Relaxed structures: P63/mmc PtSn(10-11) on P63/mmc MoTe2(0001)

4 cells of PtSn(10-11) on 10 of MoTe2(0001), with [11-2-3] along [11-20]; the film is strained by +3.6% and −2.5% in the plane and −0.1% along its normal. The learned potential PET-MAD placed the film on the substrate, for up to three pairs of terminations. DFT then relaxed up to 6 Å on each side of the interface, with the rest of the substrate held and the rest of the film rigid, and the same atoms of each slab alone.

The interface (40 Mo, 32 Pt, 32 Sn and 80 Te atoms), relaxed in r2SCAN+rVV10:
184
Lattice="-7.0916 0 0 -1.7729 -15.3538 0 0 0 51.2" pbc="T T F"
Te -7.097 -14.33 6.781
Te -3.551 -14.33 6.781
Te -5.324 -11.259 6.781
Te -1.778 -11.259 6.781
Te -7.097 -8.189 6.781
Te -3.551 -8.189 6.781
Te -5.324 -5.118 6.781
Te -1.778 -5.118 6.781
Te -7.097 -2.047 6.781
Te -3.551 -2.047 6.781
Mo -5.326 -13.306 8.57
Mo -1.78 -13.306 8.57
Mo -7.099 -10.235 8.57
Mo -3.553 -10.235 8.57
Mo -5.326 -7.164 8.57
Mo -1.78 -7.164 8.57
Mo -7.099 -4.094 8.57
Mo -3.553 -4.094 8.57
Mo -5.326 -1.023 8.57
Mo -1.78 -1.023 8.57
Te -7.098 -14.33 10.364
Te -3.552 -14.33 10.364
Te -5.325 -11.26 10.364
Te -1.779 -11.26 10.364
Te -7.098 -8.189 10.364
Te -3.552 -8.189 10.364
Te -5.325 -5.118 10.364
Te -1.779 -5.118 10.364
Te -7.097 -2.047 10.364
Te -3.552 -2.047 10.364
Te -5.319 -13.307 13.842
Te -1.773 -13.307 13.842
Te -7.092 -10.236 13.842
Te -3.546 -10.236 13.842
Te -5.319 -7.165 13.842
Te -1.773 -7.165 13.842
Te -7.092 -4.094 13.842
Te -3.546 -4.094 13.842
Te -5.319 -1.024 13.842
Te -1.773 -1.024 13.842
Mo -7.092 -14.33 15.637
Mo -3.546 -14.33 15.637
Mo -5.319 -11.259 15.637
Mo -1.773 -11.259 15.637
Mo -7.092 -8.189 15.637
Mo -3.546 -8.189 15.637
Mo -5.319 -5.118 15.637
Mo -1.773 -5.118 15.637
Mo -7.092 -2.047 15.637
Mo -3.546 -2.047 15.637
Te -5.319 -13.307 17.433
Te -1.773 -13.307 17.433
Te -7.092 -10.236 17.433
Te -3.546 -10.236 17.433
Te -5.319 -7.165 17.433
Te -1.773 -7.165 17.433
Te -7.092 -4.094 17.433
Te -3.546 -4.094 17.433
Te -5.319 -1.024 17.433
Te -1.773 -1.024 17.433
Te -7.092 -14.33 20.962
Te -3.546 -14.33 20.962
Te -5.319 -11.259 20.962
Te -1.773 -11.259 20.962
Te -7.092 -8.189 20.962
Te -3.546 -8.189 20.962
Te -5.319 -5.118 20.962
Te -1.773 -5.118 20.962
Te -7.092 -2.047 20.962
Te -3.546 -2.047 20.962
Mo -5.319 -13.307 22.757
Mo -1.773 -13.307 22.757
Mo -7.092 -10.236 22.757
Mo -3.546 -10.236 22.757
Mo -5.319 -7.165 22.757
Mo -1.773 -7.165 22.757
Mo -7.092 -4.094 22.757
Mo -3.546 -4.094 22.757
Mo -5.319 -1.024 22.757
Mo -1.773 -1.024 22.757
Te -7.092 -14.33 24.552
Te -3.546 -14.33 24.552
Te -5.319 -11.259 24.552
Te -1.773 -11.259 24.552
Te -7.092 -8.189 24.552
Te -3.546 -8.189 24.552
Te -5.319 -5.118 24.552
Te -1.773 -5.118 24.552
Te -7.092 -2.047 24.552
Te -3.546 -2.047 24.552
Te -1.626 -13.365 28.034
Te -5.2 -13.346 28.047
Te -7.005 -10.284 28.004
Te -3.443 -10.286 28.014
Te -5.227 -7.21 28.029
Te -1.701 -7.195 27.999
Te -3.453 -4.113 28.029
Te -6.986 -4.134 28.056
Te -1.658 -1.063 28.074
Te -5.185 -1.045 28.052
Mo -3.4 -14.334 29.829
Mo -5.221 -11.282 29.807
Mo -1.669 -11.319 29.808
Mo -7.034 -8.24 29.788
Mo -3.439 -8.247 29.806
Mo -5.191 -5.167 29.83
Mo -1.708 -5.169 29.82
Mo -6.938 -2.073 29.838
Mo -6.952 -14.367 29.869
Mo -3.45 -2.096 29.867
Te -1.642 -13.328 31.644
Te -7.002 -10.27 31.602
Te -3.443 -10.298 31.619
Te -5.25 -7.262 31.574
Te -1.686 -7.223 31.612
Te -6.995 -4.16 31.569
Te -3.444 -4.156 31.65
Te -1.627 -1.039 31.593
Te -5.133 -13.284 31.651
Te -5.199 -1.055 31.667
Pt -4.124 -11.988 33.951
Pt -0.987 -0.489 34.048
Pt -5.394 -8.12 34.057
Pt -6.745 -4.352 34.116
Sn -7.774 -8.776 34.935
Sn -6.493 -12.58 35.019
Sn -2.04 -4.951 34.996
Sn -3.376 -1.069 35.045
Pt -7.543 -15.064 35.325
Pt -1.775 -11.232 35.33
Pt -3.019 -7.427 35.328
Pt -4.378 -3.55 35.308
Sn -2.879 -13.692 35.552
Sn -4.179 -9.889 35.558
Sn -5.395 -6.041 35.621
Sn -6.774 -2.204 35.6
Pt -5.305 -14.36 36.794
Pt -6.626 -10.522 36.802
Pt -0.787 -6.685 36.764
Pt -2.14 -2.857 36.767
Sn -7.704 -15.021 38.001
Sn -1.931 -11.178 37.997
Sn -3.208 -7.338 37.988
Sn -4.564 -3.503 37.989
Pt -3.025 -13.659 38.253
Pt -4.347 -9.828 38.254
Pt -5.656 -6.013 38.288
Pt -7.005 -2.166 38.284
Sn -5.466 -12.307 38.526
Sn -6.799 -8.471 38.526
Sn -1.017 -4.65 38.522
Sn -2.354 -0.801 38.517
Pt -7.903 -12.969 39.752
Pt -2.141 -9.131 39.752
Pt -3.47 -5.292 39.752
Pt -4.8 -1.454 39.752
Sn -3.23 -13.62 40.991
Sn -4.559 -9.782 40.991
Sn -5.889 -5.943 40.991
Sn -7.219 -2.105 40.991
Pt -5.671 -12.268 41.22
Pt -7.001 -8.43 41.22
Pt -1.239 -4.591 41.22
Pt -2.569 -0.753 41.22
Sn -6.804 -14.758 41.496
Sn -8.133 -10.919 41.496
Sn -2.372 -7.081 41.496
Sn -3.701 -3.242 41.496
Pt -3.516 -11.595 42.805
Pt -4.846 -7.756 42.805
Pt -6.175 -3.918 42.805
Pt -0.414 -0.08 42.805
Sn -5.898 -12.206 43.979
Sn -7.228 -8.368 43.979
Sn -1.466 -4.529 43.979
Sn -2.796 -0.691 43.979
Pt -6.848 -14.668 44.104
Pt -8.178 -10.83 44.104
Pt -2.416 -6.991 44.104
Pt -3.745 -3.153 44.104
Sn -2.133 -13.299 44.451
Sn -3.462 -9.461 44.451
Sn -4.792 -5.622 44.451
Sn -6.122 -1.784 44.451

The strained slab of P63/mmc PtSn(10-11) alone (32 Pt and 32 Sn atoms), relaxed in r2SCAN+rVV10:
64
Lattice="-7.0916 0 0 -1.7729 -15.3538 0 0 0 24" pbc="T T F"
Pt -4.056 -12.038 6.878
Pt -5.385 -8.199 6.878
Pt -6.715 -4.361 6.878
Pt -0.953 -0.522 6.878
Sn -6.44 -12.642 7.617
Sn -7.77 -8.804 7.617
Sn -2.008 -4.965 7.617
Sn -3.338 -1.127 7.617
Pt -7.42 -15.111 8.047
Pt -1.659 -11.273 8.047
Pt -2.988 -7.434 8.047
Pt -4.318 -3.596 8.047
Sn -2.742 -13.749 8.3
Sn -4.072 -9.911 8.3
Sn -5.402 -6.072 8.3
Sn -6.731 -2.234 8.3
Pt -5.21 -14.398 9.506
Pt -6.539 -10.56 9.506
Pt -0.777 -6.721 9.506
Pt -2.107 -2.883 9.506
Sn -7.603 -15.042 10.713
Sn -1.841 -11.204 10.713
Sn -3.17 -7.365 10.713
Sn -4.5 -3.527 10.713
Pt -2.947 -13.696 10.975
Pt -4.277 -9.858 10.975
Pt -5.606 -6.019 10.975
Pt -6.936 -2.181 10.975
Sn -5.393 -12.34 11.224
Sn -6.723 -8.502 11.224
Sn -0.961 -4.663 11.224
Sn -2.291 -0.825 11.224
Pt -7.823 -13 12.459
Pt -2.061 -9.161 12.459
Pt -3.39 -5.323 12.459
Pt -4.72 -1.484 12.459
Sn -3.15 -13.651 13.699
Sn -4.479 -9.812 13.699
Sn -5.809 -5.974 13.699
Sn -7.139 -2.135 13.699
Pt -5.591 -12.298 13.927
Pt -6.921 -8.46 13.927
Pt -1.159 -4.622 13.927
Pt -2.489 -0.783 13.927
Sn -6.724 -14.788 14.203
Sn -8.053 -10.95 14.203
Sn -2.291 -7.111 14.203
Sn -3.621 -3.273 14.203
Pt -3.436 -11.625 15.513
Pt -4.766 -7.787 15.513
Pt -6.095 -3.948 15.513
Pt -0.334 -0.11 15.513
Sn -5.818 -12.236 16.686
Sn -7.148 -8.398 16.686
Sn -1.386 -4.56 16.686
Sn -2.715 -0.721 16.686
Pt -6.768 -14.698 16.811
Pt -8.098 -10.86 16.811
Pt -2.336 -7.022 16.811
Pt -3.665 -3.183 16.811
Sn -2.053 -13.329 17.159
Sn -3.382 -9.491 17.159
Sn -4.712 -5.653 17.159
Sn -6.042 -1.814 17.159

The interface (40 Mo, 32 Pt, 32 Sn and 80 Te atoms), relaxed in r2SCAN+rVV10:
184
Lattice="-7.0916 0 0 -1.7729 -15.3538 0 0 0 51.2" pbc="T T F"
Te -7.097 -14.33 6.664
Te -3.551 -14.33 6.664
Te -5.324 -11.259 6.664
Te -1.778 -11.259 6.664
Te -7.097 -8.189 6.664
Te -3.551 -8.189 6.664
Te -5.324 -5.118 6.664
Te -1.778 -5.118 6.664
Te -7.097 -2.047 6.664
Te -3.551 -2.047 6.664
Mo -5.326 -13.306 8.454
Mo -1.78 -13.306 8.454
Mo -7.099 -10.235 8.454
Mo -3.553 -10.235 8.454
Mo -5.326 -7.164 8.454
Mo -1.78 -7.164 8.454
Mo -7.099 -4.094 8.454
Mo -3.553 -4.094 8.454
Mo -5.326 -1.023 8.454
Mo -1.78 -1.023 8.454
Te -7.098 -14.33 10.248
Te -3.552 -14.33 10.248
Te -5.325 -11.26 10.248
Te -1.779 -11.26 10.248
Te -7.098 -8.189 10.248
Te -3.552 -8.189 10.248
Te -5.325 -5.118 10.248
Te -1.779 -5.118 10.248
Te -7.097 -2.047 10.248
Te -3.552 -2.047 10.248
Te -5.319 -13.307 13.726
Te -1.773 -13.307 13.726
Te -7.092 -10.236 13.726
Te -3.546 -10.236 13.726
Te -5.319 -7.165 13.726
Te -1.773 -7.165 13.726
Te -7.092 -4.094 13.726
Te -3.546 -4.094 13.726
Te -5.319 -1.024 13.726
Te -1.773 -1.024 13.726
Mo -7.092 -14.33 15.521
Mo -3.546 -14.33 15.521
Mo -5.319 -11.259 15.521
Mo -1.773 -11.259 15.521
Mo -7.092 -8.189 15.521
Mo -3.546 -8.189 15.521
Mo -5.319 -5.118 15.521
Mo -1.773 -5.118 15.521
Mo -7.092 -2.047 15.521
Mo -3.546 -2.047 15.521
Te -5.319 -13.307 17.316
Te -1.773 -13.307 17.316
Te -7.092 -10.236 17.316
Te -3.546 -10.236 17.316
Te -5.319 -7.165 17.316
Te -1.773 -7.165 17.316
Te -7.092 -4.094 17.316
Te -3.546 -4.094 17.316
Te -5.319 -1.024 17.316
Te -1.773 -1.024 17.316
Te -7.092 -14.33 20.845
Te -3.546 -14.33 20.845
Te -5.319 -11.259 20.845
Te -1.773 -11.259 20.845
Te -7.092 -8.189 20.845
Te -3.546 -8.189 20.845
Te -5.319 -5.118 20.845
Te -1.773 -5.118 20.845
Te -7.092 -2.047 20.845
Te -3.546 -2.047 20.845
Mo -5.319 -13.307 22.641
Mo -1.773 -13.307 22.641
Mo -7.092 -10.236 22.641
Mo -3.546 -10.236 22.641
Mo -5.319 -7.165 22.641
Mo -1.773 -7.165 22.641
Mo -7.092 -4.094 22.641
Mo -3.546 -4.094 22.641
Mo -5.319 -1.024 22.641
Mo -1.773 -1.024 22.641
Te -7.092 -14.33 24.436
Te -3.546 -14.33 24.436
Te -5.319 -11.259 24.436
Te -1.773 -11.259 24.436
Te -7.092 -8.189 24.436
Te -3.546 -8.189 24.436
Te -5.319 -5.118 24.436
Te -1.773 -5.118 24.436
Te -7.092 -2.047 24.436
Te -3.546 -2.047 24.436
Te -7.072 -10.26 27.826
Te -3.522 -10.251 27.844
Te -5.28 -13.378 27.898
Te -1.725 -13.36 27.911
Te -1.766 -7.151 27.858
Te -5.315 -7.134 27.887
Te -7.075 -4.08 27.981
Te -3.514 -4.101 27.973
Te -5.26 -1.065 28.009
Te -1.732 -1.072 27.983
Mo -5.299 -11.294 29.623
Mo -1.739 -11.27 29.641
Mo -7.103 -8.225 29.634
Mo -3.526 -8.196 29.64
Mo -3.496 -14.351 29.72
Mo -1.757 -5.177 29.741
Mo -7.043 -14.335 29.753
Mo -5.295 -5.125 29.751
Mo -3.483 -2.092 29.809
Mo -7.05 -2.047 29.804
Te -7.053 -10.26 31.41
Te -3.542 -10.261 31.388
Te -5.331 -7.228 31.432
Te -5.255 -13.279 31.486
Te -1.723 -13.262 31.506
Te -1.763 -7.273 31.473
Te -3.504 -4.188 31.578
Te -7.07 -4.123 31.553
Te -5.237 -1.003 31.581
Te -1.713 -0.998 31.597
Sn -2.004 -14.869 34.294
Pt -3.494 -4.64 34.33
Sn -5.93 -3.357 34.35
Pt -4.908 -0.859 34.341
Sn -3.166 -10.974 34.357
Sn -4.45 -7.153 34.37
Pt -7.936 -12.38 34.538
Pt -2.074 -8.492 34.54
Sn -6.918 -9.915 34.74
Sn -5.675 -13.762 34.758
Sn -1.155 -5.988 34.77
Sn -2.561 -2.173 34.782
Pt -3.266 -13.155 35.884
Pt -4.549 -9.3 35.895
Pt -5.826 -5.46 35.919
Pt -7.218 -1.63 35.908
Sn -3.38 -4.749 37.095
Sn -4.762 -0.92 37.094
Sn -7.879 -12.446 37.182
Sn -2.087 -8.595 37.187
Pt -5.407 -13.787 37.48
Pt -6.726 -9.961 37.48
Pt -0.956 -6.105 37.475
Pt -2.307 -2.246 37.482
Sn -2.943 -15.14 37.721
Sn -4.269 -11.311 37.716
Sn -5.6 -7.481 37.723
Sn -6.943 -3.632 37.731
Pt -7.601 -14.49 38.934
Pt -3.166 -6.783 38.941
Pt -4.505 -2.971 38.914
Pt -1.836 -10.632 38.954
Sn -5.161 -13.81 40.169
Sn -6.49 -9.972 40.169
Sn -0.728 -6.134 40.169
Sn -2.058 -2.295 40.169
Pt -2.727 -15.169 40.419
Pt -4.056 -11.331 40.419
Pt -5.386 -7.493 40.419
Pt -6.716 -3.654 40.419
Sn -1.617 -12.684 40.693
Sn -2.947 -8.845 40.693
Sn -4.277 -5.007 40.693
Sn -5.606 -1.169 40.693
Pt -6.297 -12.034 41.901
Pt -7.627 -8.195 41.901
Pt -1.865 -4.357 41.901
Pt -3.195 -0.518 41.901
Sn -2.52 -15.206 43.117
Sn -3.85 -11.368 43.117
Sn -5.179 -7.529 43.117
Sn -6.509 -3.691 43.117
Pt -8.535 -12.727 43.362
Pt -2.773 -8.888 43.362
Pt -4.102 -5.05 43.362
Pt -5.432 -1.211 43.362
Sn -6.2 -14.096 43.782
Sn -7.529 -10.257 43.782
Sn -1.768 -6.419 43.782
Sn -3.097 -2.581 43.782
Pt -3.828 -13.493 44.569
Pt -5.157 -9.655 44.569
Pt -6.487 -5.816 44.569
Pt -0.725 -1.978 44.569

The strained slab of P63/mmc PtSn(10-11) alone (32 Pt and 32 Sn atoms), relaxed in r2SCAN+rVV10:
64
Lattice="-7.0916 0 0 -1.7729 -15.3538 0 0 0 24" pbc="T T F"
Sn -1.901 -14.828 6.794
Sn -3.231 -10.99 6.794
Sn -4.561 -7.151 6.794
Sn -5.89 -3.313 6.794
Pt -7.935 -12.347 7.193
Pt -2.173 -8.508 7.193
Pt -3.502 -4.67 7.193
Pt -4.832 -0.831 7.193
Sn -5.634 -13.703 7.312
Sn -6.964 -9.864 7.312
Sn -1.202 -6.026 7.312
Sn -2.532 -2.188 7.312
Pt -3.224 -13.104 8.489
Pt -4.554 -9.265 8.489
Pt -5.884 -5.427 8.489
Pt -7.213 -1.588 8.489
Sn -7.866 -12.439 9.805
Sn -2.104 -8.6 9.805
Sn -3.433 -4.762 9.805
Sn -4.763 -0.923 9.805
Pt -5.404 -13.779 10.053
Pt -6.734 -9.94 10.053
Pt -0.972 -6.102 10.053
Pt -2.302 -2.264 10.053
Sn -2.964 -15.128 10.302
Sn -4.293 -11.29 10.302
Sn -5.623 -7.451 10.302
Sn -6.953 -3.613 10.302
Pt -7.618 -14.473 11.556
Pt -1.856 -10.634 11.556
Pt -3.186 -6.796 11.556
Pt -4.515 -2.958 11.556
Sn -5.195 -13.811 12.766
Sn -6.524 -9.973 12.766
Sn -0.763 -6.134 12.766
Sn -2.092 -2.296 12.766
Pt -2.761 -15.17 13.017
Pt -4.091 -11.332 13.017
Pt -5.42 -7.493 13.017
Pt -6.75 -3.655 13.017
Sn -1.651 -12.684 13.29
Sn -2.981 -8.846 13.29
Sn -4.311 -5.008 13.29
Sn -5.64 -1.169 13.29
Pt -6.332 -12.034 14.498
Pt -7.661 -8.196 14.498
Pt -1.899 -4.357 14.498
Pt -3.229 -0.519 14.498
Sn -2.554 -15.207 15.714
Sn -3.884 -11.368 15.714
Sn -5.214 -7.53 15.714
Sn -6.543 -3.691 15.714
Pt -1.477 -12.727 15.958
Pt -2.807 -8.889 15.958
Pt -4.136 -5.05 15.958
Pt -5.466 -1.212 15.958
Sn -6.234 -14.096 16.379
Sn -7.564 -10.258 16.379
Sn -1.802 -6.42 16.379
Sn -3.131 -2.581 16.379
Pt -3.862 -13.494 17.166
Pt -5.192 -9.655 17.166
Pt -6.521 -5.817 17.166
Pt -0.759 -1.978 17.166
